Relaxed crystal structures

CsMgP (P4/nmm), relaxed in r2SCAN:
{"group": "P4/nmm", "origin": 2, "cell": {"a": 4.518, "c": 8.597}, "sites": [["Cs", "2c", 0.25, 0.25, 0.6469], ["Mg", "2a", 0.75, 0.25, 0], ["P", "2c", 0.25, 0.25, 0.1594]]}

RbMgP (P4/nmm), relaxed in r2SCAN:
{"group": "P4/nmm", "origin": 2, "cell": {"a": 4.497, "c": 7.936}, "sites": [["Rb", "2c", 0.25, 0.25, 0.6408], ["Mg", "2a", 0.75, 0.25, 0], ["P", "2c", 0.25, 0.25, 0.174]]}

CsRbMg2P2 (P4/nmm), relaxed in r2SCAN:
{"group": "P4/nmm", "origin": 2, "cell": {"a": 4.505, "c": 16.543}, "sites": [["Cs", "2c", 0.25, 0.25, 0.5763], ["Rb", "2c", 0.25, 0.25, 0.0676], ["Mg", "4f", 0.75, 0.25, 0.2397], ["P", "2c", 0.25, 0.25, 0.3228], ["P", "2c", 0.25, 0.25, 0.8436]]}
